Relaxed point defects in Ti5Si4 (Pnma)

Each is one defect in a periodic cell, named by the atoms that it adds and removes. Nearby atoms may have rearranged, and its site needn't be the most stable one. Unless it was free, the lattice is the bulk crystal's, which may come from another functional.

One interstitial H atom (HSi32Ti40), relaxed in r2SCAN with the lattice free:
73
Lattice="6.4921 -0.0065 6.6215 6.4876 -0.0037 -6.6172 6.4799 12.6437 -0.0005" pbc="T T T"
Ti 9.72 7.511 -5.434
Ti 12.949 11.419 -4.467
Ti 8.697 1.576 -4.437
Ti 8.689 4.713 -4.437
Si 11.028 9.468 -4.239
Si 6.737 3.133 -4.016
Si 4.403 0.481 -3.457
Si 10.863 5.825 -3.518
Ti 10.797 3.146 -3.321
Ti 8.666 9.47 -3.266
Si 8.598 6.789 -3.072
Si 15.079 12.144 -3.068
Si 12.72 9.471 -2.579
Si 8.431 3.145 -2.353
Ti 10.767 7.9 -2.15
Ti 10.756 11.028 -2.15
Ti 6.514 1.211 -2.115
Ti 6.498 5.09 -2.129
Ti 12.991 5.082 -2.125
Ti 9.741 5.108 -1.16
Ti 3.248 1.207 -1.142
Ti 9.737 1.183 -1.11
Ti 7.521 7.902 -1.131
Ti 14.012 7.9 -1.124
Ti 7.545 11.033 -1.135
Ti 14.02 11.037 -1.118
Si 11.67 3.143 -0.925
Si 5.179 3.153 -0.926
Si 9.48 9.46 -0.69
Si 15.969 9.462 -0.689
Si 5.359 6.786 -0.211
Si 11.847 6.787 -0.208
Si 11.829 12.142 -0.206
Si 18.395 12.108 -0.227
Ti 7.551 3.143 0.038
Ti 14.038 3.137 0.039
Ti 5.424 9.466 -0.01
Ti 11.914 9.468 -0.004
Si 1.128 0.474 0.241
Si 7.549 0.473 0.23
Si 7.613 5.828 0.241
Si 14.11 5.823 0.24
Si 3.492 3.156 0.728
Si 9.982 3.209 0.726
H 10.017 0.721 0.812
Si 7.79 9.468 0.961
Si 14.284 9.466 0.964
Ti 11.887 1.551 1.147
Ti 5.429 1.582 1.161
Ti 5.453 4.713 1.165
Ti 11.951 4.715 1.165
Ti 9.721 7.52 1.191
Ti 9.714 11.413 1.189
Ti 16.231 11.45 1.169
Ti 8.74 1.563 2.134
Ti 12.959 11.414 2.15
Ti 8.683 4.723 2.192
Ti 6.474 7.523 2.156
Ti 12.964 7.521 2.157
Si 11.032 9.469 2.388
Si 6.752 3.131 2.603
Si 4.369 0.469 3.111
Si 10.863 5.828 3.102
Ti 10.797 3.144 3.291
Ti 8.666 9.469 3.355
Si 15.096 12.149 3.538
Si 8.601 6.792 3.554
Si 12.72 9.469 4.04
Si 8.434 3.137 4.26
Ti 6.501 1.199 4.502
Ti 10.77 7.899 4.474
Ti 10.759 11.038 4.476
Ti 9.743 5.088 5.463

One Si vacancy (Si31Ti40), relaxed in r2SCAN:
71
Lattice="-6.4884 0 6.6197 0 0 13.2394 0 12.6384 0" pbc="T T T"
Ti -0.95 1.658 1.136
Ti -0.95 4.661 1.136
Ti -0.01 7.515 2.145
Ti -0.01 11.443 2.145
Si -1.934 9.479 2.371
Si -2.055 0.499 3.068
Si -2.055 5.82 3.068
Ti -2.045 3.16 3.253
Si -0.25 9.479 4.026
Ti -2.195 7.901 4.447
Ti -2.195 11.057 4.447
Ti -0.004 1.128 4.566
Ti -0.004 5.191 4.566
Ti -3.2 1.209 5.433
Ti -3.2 5.11 5.433
Si -1.273 3.16 5.685
Si -3.501 9.479 5.904
Si -1.137 6.813 6.422
Si -1.137 12.144 6.422
Ti -5.401 3.16 6.512
Ti -1.068 9.479 6.604
Si -5.33 0.499 6.816
Si -5.33 5.82 6.816
Si -3.015 3.16 7.324
Si -5.195 9.479 7.564
Ti -1.046 1.601 7.77
Ti -1.046 4.718 7.77
Ti -3.268 7.531 7.794
Ti -3.268 11.427 7.794
Ti -4.424 1.662 8.81
Ti -4.424 4.657 8.81
Ti -0.017 7.532 8.774
Ti -0.017 11.426 8.774
Si -1.95 9.479 8.994
Si -2.179 0.512 9.702
Si -2.179 5.807 9.702
Ti -2.237 3.16 9.89
Ti -4.31 9.479 9.956
Si -4.386 6.788 10.154
Si -4.386 12.17 10.154
Si -0.265 9.479 10.65
Si -4.707 3.16 10.864
Ti -2.214 7.894 11.074
Ti -2.214 11.063 11.074
Ti -3.257 1.256 12.067
Ti -3.257 5.063 12.067
Ti -5.457 7.904 12.105
Ti -5.457 11.053 12.105
Si -1.295 3.16 12.254
Si -3.502 9.479 12.528
Si -1.135 6.768 13.017
Si -1.135 12.19 13.017
Ti -1.068 9.479 13.213
Ti -5.411 3.16 13.291
Si -5.354 0.479 13.494
Si -5.354 5.84 13.494
Si -2.945 3.16 13.958
Si -5.187 9.479 14.19
Ti -3.253 7.534 14.415
Ti -3.253 11.424 14.415
Ti -4.244 1.599 15.404
Ti -4.244 4.72 15.404
Si -6.228 3.16 15.842
Ti -4.307 9.479 16.577
Si -4.362 6.794 16.773
Si -4.362 12.164 16.773
Si -4.467 3.16 17.442
Ti -6.468 1.206 17.687
Ti -6.468 5.113 17.687
Ti -5.46 7.907 18.717
Ti -5.46 11.05 18.717
